Relaxed structures from a DFT study of these cases:
- a Si dangling bond (backed by two Si and one O) with added F near the interface of HfO2/SiO2 on Si(001) (model 2)
- a Si dangling bond (backed by two Si and one O) near the interface of HfO2/SiO2 on Si(001) (model 2)

They can include metastable forms and reference structures, such as a clean host or a free molecule. Learned potentials proposed many of the starting structures, and made any amorphous part.

A periodic cell (FH4Hf33O130Si122, charge +1), relaxed in r2SCAN:
290
Lattice="10.8885 0 0 0 10.8885 0 -0.2638 -0.329 39.0348" pbc="T T T"
O 7.966 8.037 0.17
O 2.763 8.095 0.232
O 2.692 2.61 0.318
Si 1.676 6.914 0.55
Si 9.048 9.217 0.517
Si 7.377 1.664 0.595
Si 6.859 6.92 0.623
Si 1.601 1.457 0.692
Si 9 3.475 0.668
Si 3.881 9.21 0.683
Si 3.766 3.748 0.77
Si 10.802 8.056 1.688
Si 5.489 2.557 1.818
Si 8.056 5.285 1.844
Si 10.8 2.574 1.91
Si 2.636 5.343 2.043
Si 5.386 8.052 2.046
Si 2.722 10.762 1.98
Si 8.116 10.797 2.004
Si 9.482 6.676 3.157
Si 1.272 9.37 3.194
Si 4.123 1.235 3.278
Si 9.546 1.192 3.335
Si 1.224 3.974 3.314
Si 6.713 3.985 3.257
Si 4.037 6.659 3.381
Si 6.717 9.465 3.351
Si 2.694 2.608 4.598
Si 8.138 2.643 4.574
Si 10.78 5.358 4.644
Si 2.618 8.041 4.638
Si 8.12 8.036 4.587
Si 0.026 10.731 4.641
Si 5.383 5.281 4.705
Si 5.372 10.771 4.731
Si 6.75 1.335 5.95
Si 9.539 9.359 5.948
Si 1.364 1.23 5.988
Si 9.451 3.977 6.008
Si 1.272 6.681 6.022
Si 6.77 6.667 6.003
Si 3.968 9.395 6.038
Si 4.007 3.933 6.054
Si 8.411 0.173 7.076
Si 0.019 2.647 7.316
Si 5.291 7.938 7.347
Si 5.391 2.58 7.419
Si 2.629 5.311 7.386
Si 8.078 5.297 7.39
Si 10.804 8.014 7.415
Si 2.631 10.742 7.41
F 7.463 10.15 8.238
Si 4.017 1.186 8.746
Si 9.577 1.337 8.714
Si 1.303 3.962 8.752
Si 6.728 3.96 8.784
Si 3.96 6.63 8.791
Si 9.421 6.643 8.758
Si 1.268 9.371 8.773
Si 6.393 9.038 9.061
Si 2.652 2.561 10.082
Si 8.123 2.592 10.107
Si 10.764 5.265 10.113
Si 10.737 10.696 10.09
Si 5.33 5.275 10.155
Si 8.047 7.879 10.228
Si 2.605 8.008 10.166
Si 5.237 10.692 10.214
Si 1.242 1.183 11.368
Si 6.756 1.16 11.395
Si 3.99 3.889 11.501
Si 1.199 6.622 11.48
Si 9.363 9.35 11.52
Si 9.449 3.941 11.569
Si 6.679 6.571 11.596
Si 3.926 9.352 11.605
Si 2.516 -0.108 12.824
Si -0.002 2.517 12.811
Si 5.424 2.486 12.775
Si 2.578 5.267 12.809
Si 10.708 7.95 12.879
Si 5.382 8.024 12.927
Si 8.011 10.741 12.87
Si 8.028 5.252 12.992
Si 3.942 1.25 14.112
Si 9.475 1.188 14.135
Si 3.963 6.613 14.142
Si 1.21 9.357 14.146
Si 1.343 3.84 14.243
Si 6.694 3.781 14.289
Si 9.321 6.69 14.395
Si 6.638 9.481 14.353
Si 4.931 4.887 15.358
Si 10.523 4.922 15.408
Si 2.767 8.165 15.413
Si 3.361 3.111 15.457
Si 10.611 10.543 15.485
Si 8.358 2.647 15.581
Si 4.845 10.543 15.573
Si 8.245 8.461 15.738
O 9.394 3.862 15.928
O 3.842 9.293 15.918
O 9.483 9.483 16.05
H 0.374 0.302 16.655
O 0.47 5.313 16.722
O 2.041 7.482 16.689
H 5.237 5.233 16.774
O 5.023 0.405 17.01
O 8.042 1.86 16.964
O 3.762 2.704 17.017
O 7.517 8.31 17.205
Si 1.166 6.459 17.573
Si 4.623 1.685 17.946
O -0.035 7.298 18.239
Si 7.586 1.445 18.476
O 7.52 10.698 18.524
O 6.067 2.074 18.61
O 2.135 5.626 18.567
Si 7.552 9.087 18.648
O 3.854 7.464 19.108
O 3.568 1.495 19.182
O 8.892 8.623 19.424
O 4.192 9.985 19.438
O 6.313 8.502 19.537
O 8.632 2.018 19.568
Si 10.318 7.882 19.642
Si 3.064 6.196 19.749
Si 4.74 8.55 19.918
Si 3.622 0.333 20.282
O 4.193 5.19 20.269
O 0.573 8.755 20.304
O 10.443 3.814 20.579
O 9.927 6.59 20.605
Si 9.635 2.404 20.831
O 6.798 5.786 20.815
O 2.008 6.559 20.949
O 2.206 -0.129 20.967
O 10.721 1.159 21.015
Si 5.418 5.119 21.325
O 4.556 0.7 21.531
O 4.241 8.376 21.466
O 5.551 3.565 21.702
O 6.962 10.464 21.723
Hf 8.256 6.686 21.782
Hf 1.932 8.51 21.766
Si 0.999 0.545 21.945
Hf 0.247 5.235 21.857
O 8.756 2.456 22.201
O 9.104 8.636 22.234
Si 5.687 0.224 22.542
O 6.823 7.968 22.68
Si 7.711 9.368 22.673
O 0.65 10.017 22.708
O 5.077 5.773 22.827
O 1.668 1.571 22.95
O 9.22 5.427 22.882
O 0.559 7.366 23.004
O 0.013 3.68 23.06
O 2.038 5.028 23.153
O 6.103 1.493 23.473
Hf 5.412 3.508 23.644
O 2.911 8.206 23.567
Hf 4.917 7.724 23.66
O 5.398 9.992 23.713
Hf 9.131 3.334 23.944
O 8.173 10.088 24.048
Hf 1.635 3.191 24.141
Hf 10.353 8.88 24.071
O 3.688 2.768 24.325
O 7.207 3.99 24.287
Hf 1.948 6.569 24.502
O 8.934 7.737 25.004
Hf 6.708 0.37 25.238
O -0.111 2.418 25.228
O 3.812 6.535 25.197
O 8.277 1.859 25.281
O 6.145 7.497 25.314
O 0.629 5.227 25.357
O 0.093 10.268 25.438
O 0.647 7.836 25.648
O 5.216 4.334 25.87
O 9.097 4.477 25.941
Hf 9.957 6.34 26.139
O 5.841 1.921 26.157
O 2.066 3.365 26.157
Hf 9.817 0.835 26.298
Hf 3.918 2.674 26.436
Hf 7.177 3.581 26.408
Hf 7.474 8.54 26.501
O 5.732 10.004 26.459
O 8.231 10.46 26.541
Hf 5.162 6.247 26.767
Hf 0.237 3.715 27.038
O 3.311 0.878 27.199
Hf 1.228 9.45 27.176
O 3.103 8.711 27.292
O 6.849 5.217 27.539
O 8.944 7.529 27.512
O 9.733 2.331 27.692
O 0.058 0.052 27.9
O -0.152 5.563 27.878
O 6.222 7.742 27.88
Hf 4.52 10.057 28.149
O 3.814 6.095 28.249
O 7.248 2.779 28.312
O 3.863 3.371 28.342
O 1.123 2.69 28.525
O 0.753 8.056 28.514
O 6.468 10.056 29.106
Hf 2.836 1.712 29.153
Hf 2.729 7.605 29.247
O 2.362 10.212 29.185
Hf 9.927 7.117 29.309
O 4.642 0.816 29.377
Hf 10.484 1.374 29.449
Hf 7.17 4.474 29.531
O 8.609 0.711 29.616
Hf 6.612 1.249 29.564
O 8.883 5.422 29.748
O 4.417 8.559 29.678
Hf 6.367 8.065 29.935
Hf 4.107 4.654 30.004
O 5.902 5.974 30.003
O 8.512 8.367 30.11
O 5.669 3.151 30.272
O 1.427 1.231 30.517
O 2.694 5.948 30.514
O 2.906 3.161 30.822
O 10.492 10.406 30.789
O 10.466 2.843 31.037
O -0.162 6.436 31.015
O 1.863 8.198 31.055
Hf 1.624 10.168 31.176
Hf 8.514 10.268 31.223
O 7.848 3.802 31.387
O 7.027 1.087 31.502
Hf 9.696 4.711 31.576
O 6.747 9.197 31.686
Hf 1.362 2.699 32.02
O 3.372 10.405 32.048
O 4.931 4.683 32.151
Hf 1.562 6.514 32.242
Hf 6.158 2.837 32.323
O 0.806 4.571 32.489
O 5.416 7.373 32.557
O 1.107 0.711 32.912
O 4.734 1.575 32.935
Si 4.752 5.975 33.142
Si 6.176 8.704 33.129
O 8.861 10.322 33.2
Si 4.189 0.111 33.296
O 9.013 5.397 33.287
O 3.194 6.249 33.36
O 0.589 7.614 33.575
O 5.262 9.869 33.774
O 6.615 3.321 34.181
O 7.402 8.414 34.161
Si 1.661 0.903 34.417
O 1.596 2.604 34.373
O 5.624 5.757 34.48
O 3.141 0.318 34.564
Si 8.553 9.525 34.569
Si 9.261 5.158 34.849
O 10.204 3.821 35.003
Si 0.048 7.655 35.077
Si 6.43 4.546 35.188
O 9.912 8.906 35.222
Si 0.821 3.573 35.504
O 10.068 6.366 35.528
O 0.738 0.4 35.635
O 1.661 4.908 35.732
O 7.898 5 35.697
O 7.911 10.412 35.794
O 1.35 7.565 36.088
O 5.519 4.26 36.5
Si 1.955 6.185 36.699
O 0.759 2.682 36.857
O 3.573 6.208 36.893
Si 0.234 1.151 36.981
O 9.521 1.127 37.094
Si 8.358 0.008 37.257
Si 4.712 5.219 37.505
O 7.124 0.695 38.092
O 1.188 5.892 38.125
O 9.014 9.686 38.148
O 0.858 0.473 38.309
H 9.112 3.541 38.321
O 5.78 6.114 38.34
O 3.963 4.178 38.471
H 4.259 9.452 38.508

A periodic cell (FH4Hf33O130Si122, net moment 1 μB), relaxed in r2SCAN:
290
Lattice="10.8885 0 0 0 10.8885 0 -0.2638 -0.329 39.0348" pbc="T T T"
O 7.931 8.007 0.165
O 2.732 8.072 0.22
O 2.65 2.585 0.323
Si 9.008 9.19 0.527
Si 7.342 1.639 0.603
Si 1.64 6.899 0.557
Si 6.826 6.895 0.648
Si 1.562 1.433 0.714
Si 8.961 3.454 0.682
Si 3.837 9.194 0.697
Si 3.73 3.721 0.771
Si 10.762 8.031 1.703
Si 5.451 2.524 1.828
Si 10.755 2.55 1.933
Si 8.019 5.253 1.876
Si 2.599 5.323 2.044
Si 2.67 10.732 2.007
Si 8.078 10.774 2.018
Si 5.352 8.043 2.057
Si 9.444 6.655 3.171
Si 1.205 9.35 3.215
Si 4.082 1.209 3.291
Si 6.68 3.93 3.277
Si 1.19 3.956 3.322
Si 9.508 1.162 3.36
Si 4.005 6.636 3.374
Si 6.688 9.443 3.371
Si 2.649 2.584 4.622
Si 8.084 2.579 4.626
Si 2.574 8.018 4.627
Si 8.101 8.013 4.615
Si 5.352 5.25 4.696
Si 10.742 5.33 4.669
Si 10.84 10.687 4.692
Si 5.339 10.762 4.756
Si 1.307 1.204 5.998
Si 6.723 1.275 6.032
Si 3.972 3.926 6.046
Si 9.409 3.936 6.025
Si 6.702 6.643 6.001
Si 1.251 6.663 6.024
Si 3.908 9.377 6.017
Si 9.445 9.382 6.038
Si 8.087 -0.058 7.38
Si 5.355 2.59 7.418
Si 10.821 2.571 7.354
Si 2.606 5.296 7.395
Si 8.062 5.289 7.402
Si 5.245 7.986 7.353
Si 10.802 8.003 7.417
Si 2.615 10.749 7.416
F 7.925 8.155 7.535
Si 6.835 9.223 8.601
Si 4.042 1.166 8.746
Si 9.458 1.249 8.746
Si 1.282 3.908 8.739
Si 6.725 3.946 8.785
Si 3.95 6.647 8.776
Si 9.444 6.624 8.79
Si 1.267 9.364 8.773
Si 5.424 10.639 10.038
Si 2.677 2.553 10.08
Si 8.124 2.603 10.146
Si 10.799 5.245 10.123
Si 5.351 5.309 10.142
Si 10.747 10.701 10.11
Si 2.626 8.024 10.17
Si 8.087 7.975 10.214
Si 1.269 1.189 11.365
Si 6.748 1.156 11.376
Si 4.019 3.905 11.482
Si 1.227 6.628 11.474
Si 6.719 6.636 11.547
Si 4.042 9.394 11.493
Si 9.473 3.95 11.575
Si 9.41 9.354 11.552
Si 0.022 2.518 12.823
Si 5.446 2.495 12.77
Si 2.609 5.28 12.804
Si 2.594 10.777 12.771
Si 5.407 8.049 12.9
Si 10.753 7.951 12.897
Si 8.033 10.763 12.863
Si 8.05 5.291 12.962
Si 9.498 1.191 14.14
Si 3.969 1.257 14.104
Si 4.002 6.63 14.125
Si 1.275 9.371 14.12
Si 1.373 3.853 14.236
Si 6.727 3.806 14.262
Si 6.67 9.494 14.339
Si 9.346 6.698 14.386
Si 4.965 4.902 15.345
Si 3.391 3.124 15.447
Si 10.543 4.931 15.402
Si 2.812 8.18 15.404
Si 10.657 10.546 15.467
Si 8.382 2.663 15.569
Si 4.88 10.551 15.569
Si 8.283 8.474 15.723
O 9.428 3.864 15.938
O 3.884 9.3 15.938
O 9.535 9.48 16.046
H 0.417 0.295 16.646
O 0.471 5.337 16.731
O 2.084 7.493 16.687
H 5.266 5.243 16.765
O 5.054 0.416 17.016
O 8.049 1.889 16.965
O 3.788 2.721 17.02
O 7.558 8.33 17.205
Si 1.188 6.483 17.554
Si 4.644 1.698 17.936
O 0.001 7.342 18.23
Si 7.6 1.465 18.467
O 7.552 10.716 18.537
O 6.081 2.082 18.628
O 2.135 5.646 18.575
Si 7.578 9.104 18.639
O 3.885 7.462 19.121
O 3.586 1.503 19.179
O 8.903 8.627 19.445
O 4.197 9.985 19.448
O 6.337 8.522 19.54
O 8.645 2.037 19.57
Si 10.343 7.904 19.631
Si 3.074 6.203 19.748
Si 4.766 8.557 19.921
Si 3.638 0.345 20.276
O 4.187 5.183 20.28
O 0.586 8.776 20.317
O 10.467 3.818 20.592
O 9.959 6.602 20.591
Si 9.649 2.409 20.826
O 6.795 5.803 20.802
O 2.225 -0.114 20.976
O 10.732 1.162 21.012
O 2.026 6.578 20.957
Si 5.425 5.125 21.318
O 4.571 0.711 21.53
O 4.269 8.384 21.475
O 5.572 3.573 21.703
Hf 8.267 6.712 21.739
O 6.981 10.482 21.731
Hf 0.257 5.255 21.848
Hf 1.953 8.526 21.763
Si 1.012 0.557 21.944
O 8.778 2.46 22.204
O 9.121 8.653 22.243
Si 5.701 0.24 22.542
O 6.839 7.98 22.674
Si 7.724 9.38 22.677
O 0.669 10.033 22.718
O 5.088 5.776 22.826
O 1.665 1.597 22.947
O 9.21 5.452 22.852
O 0.573 7.38 23.008
O 0.013 3.725 23.084
O 2.052 5.041 23.157
O 6.108 1.509 23.479
Hf 5.415 3.529 23.642
O 2.927 8.219 23.569
Hf 4.93 7.732 23.65
O 5.412 10.007 23.714
Hf 9.131 3.346 23.941
Hf 1.638 3.209 24.144
Hf 10.368 8.89 24.069
O 8.179 10.096 24.058
O 3.694 2.783 24.327
O 7.21 4.002 24.292
Hf 1.961 6.581 24.501
O 8.949 7.75 25.012
Hf 6.709 0.378 25.239
O -0.11 2.428 25.228
O 3.825 6.542 25.194
O 8.279 1.87 25.283
O 6.156 7.505 25.311
O 0.648 5.241 25.371
O 0.099 10.279 25.443
O 0.659 7.848 25.651
O 5.221 4.339 25.877
O 9.106 4.492 25.94
Hf 9.97 6.353 26.143
O 5.846 1.925 26.168
O 2.068 3.363 26.162
Hf 9.819 0.845 26.297
Hf 3.923 2.678 26.437
Hf 7.182 3.588 26.409
Hf 7.482 8.548 26.5
O 5.734 10.01 26.459
O 8.232 10.472 26.547
Hf 5.17 6.255 26.766
Hf 0.24 3.722 27.04
O 3.311 0.881 27.196
Hf 1.232 9.462 27.179
O 3.104 8.717 27.293
O 6.857 5.225 27.539
O 8.948 7.536 27.515
O 9.734 2.34 27.692
O 0.057 0.061 27.902
O -0.149 5.57 27.885
O 6.228 7.749 27.88
Hf 4.522 10.062 28.148
O 3.817 6.1 28.244
O 7.252 2.787 28.314
O 3.86 3.373 28.343
O 1.122 2.697 28.53
O 0.754 8.065 28.515
O 6.465 10.061 29.107
Hf 2.832 1.712 29.154
Hf 2.729 7.606 29.244
O 2.361 10.226 29.183
Hf 9.927 7.125 29.313
O 4.642 0.824 29.374
Hf 10.481 1.38 29.453
Hf 7.169 4.48 29.532
O 8.608 0.716 29.615
Hf 6.613 1.255 29.564
O 4.415 8.563 29.675
O 8.88 5.431 29.751
Hf 6.365 8.069 29.937
Hf 4.104 4.653 30.004
O 5.899 5.978 30
O 8.508 8.37 30.113
O 5.669 3.155 30.27
O 1.423 1.235 30.52
O 2.689 5.948 30.506
O 2.904 3.16 30.825
O 10.488 10.409 30.788
O 10.461 2.842 31.045
O -0.163 6.442 31.016
O 1.865 8.203 31.051
Hf 1.62 10.172 31.18
Hf 8.509 10.275 31.23
O 7.848 3.802 31.382
O 7.029 1.091 31.5
Hf 9.695 4.716 31.578
O 6.74 9.207 31.681
Hf 1.359 2.699 32.028
O 3.372 10.409 32.043
O 4.929 4.685 32.145
Hf 1.56 6.519 32.243
Hf 6.156 2.841 32.325
O 0.807 4.575 32.482
O 5.419 7.374 32.54
O 1.105 0.705 32.912
O 4.737 1.573 32.931
Si 4.755 5.979 33.136
Si 6.174 8.705 33.124
O 8.853 10.324 33.202
Si 4.185 0.112 33.295
O 9.003 5.399 33.281
O 3.197 6.257 33.348
O 0.587 7.615 33.572
O 5.255 9.865 33.77
O 7.402 8.408 34.147
O 6.605 3.33 34.176
Si 1.652 0.9 34.423
O 1.58 2.6 34.368
O 5.626 5.765 34.47
O 3.137 0.322 34.559
Si 8.546 9.522 34.574
Si 9.249 5.157 34.846
O 10.19 3.818 34.987
Si 0.046 7.653 35.078
Si 6.417 4.55 35.193
O 9.911 8.905 35.212
Si 0.802 3.567 35.509
O 10.057 6.367 35.517
O 0.735 0.391 35.636
O 1.64 4.903 35.727
O 7.887 5.001 35.693
O 7.891 10.394 35.793
O 1.346 7.555 36.082
O 5.496 4.255 36.488
Si 1.938 6.173 36.713
O 0.732 2.668 36.85
O 3.555 6.186 36.897
Si 0.214 1.134 36.99
O 9.501 1.098 37.075
Si 8.334 -0.015 37.268
Si 4.685 5.19 37.522
O 7.101 0.679 38.087
O 1.152 5.881 38.119
O 8.981 9.656 38.147
O 0.831 0.458 38.314
H 9.074 3.515 38.333
O 3.923 4.126 38.447
O 5.752 6.071 38.359
H 4.206 9.448 38.521

A periodic cell (FH4Hf33O130Si122, net moment 1 μB), relaxed in r2SCAN:
290
Lattice="10.8885 0 0 0 10.8885 0 -0.2638 -0.329 39.0348" pbc="T T T"
O 7.918 8.015 0.138
O 2.718 8.084 0.219
O 2.638 2.59 0.312
Si 8.995 9.195 0.514
Si 7.33 1.649 0.6
Si 1.631 6.906 0.557
Si 6.819 6.905 0.637
Si 1.547 1.442 0.707
Si 8.95 3.459 0.688
Si 3.819 9.21 0.699
Si 3.716 3.728 0.758
Si 10.743 8.036 1.685
Si 5.438 2.547 1.814
Si 10.747 2.552 1.928
Si 8.009 5.267 1.868
Si 2.594 5.327 2.034
Si 5.345 8.054 2.039
Si 2.644 10.745 2.004
Si 8.067 10.777 2.001
Si 9.443 6.656 3.171
Si 1.171 9.357 3.204
Si 4.064 1.231 3.272
Si 1.182 3.961 3.315
Si 6.667 3.953 3.272
Si 9.487 1.167 3.351
Si 3.999 6.653 3.361
Si 6.674 9.455 3.362
Si 2.637 2.596 4.605
Si 8.074 2.595 4.596
Si 2.543 8.022 4.585
Si 8.089 8.023 4.59
Si 5.344 5.281 4.694
Si 10.739 5.33 4.661
Si 10.81 10.694 4.691
Si 5.318 10.78 4.72
Si 1.286 1.218 5.987
Si 6.705 1.29 5.996
Si 3.963 3.944 6.035
Si 9.391 3.943 6.015
Si 1.247 6.672 6.011
Si 6.726 6.678 5.992
Si 3.864 9.401 5.959
Si 9.418 9.35 6.028
Si 10.796 2.571 7.342
Si 5.232 8.008 7.253
Si 8.08 10.81 7.313
Si 5.355 2.61 7.392
Si 2.614 5.317 7.384
Si 8.051 5.306 7.383
Si 10.795 8.009 7.394
Si 2.59 10.754 7.392
Si 6.407 9.638 8.431
Si 9.438 1.222 8.74
Si 3.954 1.258 8.713
Si 1.275 3.916 8.725
Si 9.501 6.573 8.724
Si 6.721 3.957 8.776
Si 3.983 6.673 8.764
Si 1.257 9.367 8.763
F 7.239 8.581 9.523
Si 5.267 -0.081 10.085
Si 2.638 2.593 10.088
Si 8.128 2.612 10.118
Si 10.81 5.236 10.121
Si 5.359 5.309 10.142
Si 2.625 8.023 10.14
Si 10.746 10.693 10.106
Si 8.437 7.624 10.487
Si 1.266 1.182 11.368
Si 6.763 1.192 11.383
Si 4.016 3.912 11.492
Si 1.231 6.636 11.473
Si 4.019 9.374 11.499
Si 9.473 3.941 11.577
Si 6.735 6.536 11.634
Si 9.474 9.357 11.614
Si 0.025 2.514 12.81
Si 5.444 2.496 12.779
Si 2.606 5.282 12.799
Si 2.592 10.766 12.772
Si 8.028 10.757 12.846
Si 10.786 7.934 12.941
Si 5.43 8.045 12.881
Si 8.063 5.223 13.027
Si 3.964 1.249 14.108
Si 9.497 1.187 14.124
Si 4.009 6.633 14.109
Si 1.368 3.853 14.233
Si 1.3 9.367 14.154
Si 6.72 3.762 14.314
Si 6.677 9.491 14.335
Si 9.352 6.683 14.412
Si 4.952 4.898 15.341
Si 3.381 3.12 15.443
Si 10.544 4.913 15.418
Si 2.842 8.171 15.415
Si 10.656 10.548 15.461
Si 8.391 2.633 15.585
Si 4.89 10.546 15.567
Si 8.288 8.468 15.721
O 9.431 3.841 15.952
O 3.92 9.281 15.963
O 9.538 9.477 16.04
H 0.394 0.321 16.639
O 0.481 5.311 16.746
O 2.107 7.46 16.682
H 5.233 5.255 16.762
O 5.072 0.42 17.007
O 8.081 1.845 16.977
O 3.792 2.718 17.014
O 7.555 8.334 17.2
Si 1.203 6.463 17.556
Si 4.656 1.699 17.929
O 0.021 7.334 18.228
Si 7.608 1.451 18.478
O 6.093 2.086 18.619
O 2.146 5.63 18.582
Si 7.581 9.093 18.642
O 7.545 10.705 18.561
O 3.885 7.46 19.123
O 3.6 1.498 19.173
O 8.914 8.615 19.434
O 4.215 9.981 19.448
O 6.345 8.502 19.544
O 8.649 2.029 19.581
Si 10.355 7.895 19.626
Si 3.082 6.197 19.753
Si 4.773 8.55 19.922
Si 3.65 0.342 20.273
O 4.2 5.183 20.283
O 0.594 8.771 20.316
O 10.473 3.813 20.594
O 9.968 6.597 20.59
Si 9.656 2.404 20.832
O 6.808 5.795 20.807
O 2.235 -0.117 20.972
O 10.741 1.158 21.014
O 2.033 6.572 20.96
Si 5.437 5.121 21.323
O 4.579 0.71 21.53
O 4.275 8.379 21.476
O 5.58 3.569 21.706
Hf 8.278 6.71 21.741
O 6.987 10.479 21.731
Hf 0.265 5.251 21.849
Hf 1.96 8.522 21.763
Si 1.024 0.554 21.943
O 8.786 2.454 22.21
O 9.129 8.653 22.241
Si 5.707 0.237 22.542
O 6.847 7.977 22.675
Si 7.731 9.378 22.678
O 0.68 10.03 22.717
O 5.097 5.773 22.829
O 1.676 1.594 22.946
O 9.221 5.451 22.855
O 0.58 7.378 23.008
O 0.021 3.72 23.084
O 2.059 5.037 23.159
O 6.115 1.506 23.479
Hf 5.423 3.525 23.645
O 2.934 8.216 23.569
Hf 4.937 7.73 23.651
O 5.418 10.004 23.714
Hf 9.139 3.345 23.944
Hf 1.645 3.205 24.145
Hf 10.375 8.889 24.069
O 8.186 10.095 24.058
O 3.7 2.779 24.328
O 7.217 4.001 24.293
Hf 1.967 6.58 24.502
O 8.955 7.75 25.011
Hf 6.715 0.377 25.24
O -0.104 2.426 25.229
O 3.831 6.541 25.195
O 8.285 1.869 25.284
O 6.162 7.504 25.312
O 0.653 5.241 25.372
O 0.105 10.279 25.443
O 0.665 7.848 25.651
O 5.227 4.338 25.878
O 9.112 4.491 25.942
Hf 9.975 6.353 26.143
O 5.851 1.925 26.167
O 2.073 3.364 26.162
Hf 9.824 0.844 26.298
Hf 3.928 2.677 26.438
Hf 7.188 3.588 26.41
Hf 7.486 8.548 26.501
O 5.738 10.01 26.459
O 8.237 10.471 26.548
Hf 5.174 6.255 26.768
Hf 0.244 3.723 27.04
O 3.315 0.88 27.196
Hf 1.236 9.463 27.18
O 3.108 8.716 27.294
O 6.862 5.225 27.54
O 8.952 7.536 27.515
O 9.737 2.341 27.692
O 0.06 0.062 27.903
O -0.144 5.57 27.886
O 6.231 7.75 27.881
Hf 4.526 10.062 28.148
O 3.82 6.1 28.245
O 7.254 2.787 28.315
O 3.863 3.373 28.344
O 1.125 2.697 28.529
O 0.756 8.065 28.515
O 6.469 10.062 29.107
Hf 2.834 1.712 29.155
Hf 2.731 7.606 29.244
O 2.362 10.226 29.182
Hf 9.929 7.125 29.314
O 4.644 0.823 29.375
Hf 10.483 1.382 29.453
Hf 7.171 4.48 29.533
O 8.609 0.718 29.615
Hf 6.614 1.256 29.564
O 4.417 8.564 29.675
O 8.883 5.431 29.75
Hf 6.367 8.069 29.939
Hf 4.105 4.654 30.005
O 5.901 5.979 30
O 8.51 8.37 30.113
O 5.67 3.156 30.269
O 1.424 1.235 30.519
O 2.69 5.949 30.507
O 2.906 3.161 30.824
O 10.489 10.41 30.788
O 10.463 2.844 31.044
O -0.162 6.444 31.017
O 1.867 8.204 31.051
Hf 1.62 10.173 31.179
Hf 8.51 10.276 31.228
O 7.849 3.803 31.382
O 7.029 1.092 31.5
Hf 9.696 4.718 31.579
O 6.74 9.211 31.68
Hf 1.36 2.701 32.027
O 3.371 10.411 32.044
O 4.928 4.687 32.144
Hf 1.56 6.522 32.244
Hf 6.157 2.842 32.325
O 0.807 4.577 32.482
O 5.418 7.377 32.536
O 1.104 0.709 32.91
O 4.736 1.575 32.93
Si 4.755 5.982 33.133
Si 6.172 8.708 33.122
O 8.851 10.327 33.2
Si 4.184 0.115 33.296
O 9 5.404 33.279
O 3.198 6.26 33.348
O 0.584 7.618 33.572
O 5.253 9.867 33.77
O 7.4 8.411 34.146
O 6.605 3.332 34.175
Si 1.65 0.904 34.422
O 1.58 2.605 34.367
O 5.629 5.77 34.466
O 3.135 0.326 34.559
Si 8.541 9.527 34.573
Si 9.246 5.161 34.844
O 10.188 3.823 34.982
Si 0.041 7.658 35.076
Si 6.415 4.553 35.191
O 9.906 8.911 35.212
Si 0.8 3.573 35.506
O 10.052 6.372 35.515
O 0.729 0.396 35.633
O 1.636 4.91 35.726
O 7.885 5.003 35.693
O 7.883 10.402 35.788
O 1.34 7.562 36.082
O 5.489 4.259 36.481
Si 1.933 6.18 36.711
O 0.727 2.674 36.847
O 3.55 6.196 36.889
Si 0.205 1.141 36.984
O 9.492 1.11 37.064
Si 8.324 -0.002 37.262
Si 4.675 5.193 37.514
O 7.092 0.694 38.08
O 1.149 5.886 38.118
O 8.973 9.67 38.14
O 0.816 0.462 38.309
H 9.068 3.514 38.338
O 3.903 4.13 38.43
O 5.742 6.067 38.356
H 4.181 9.476 38.525
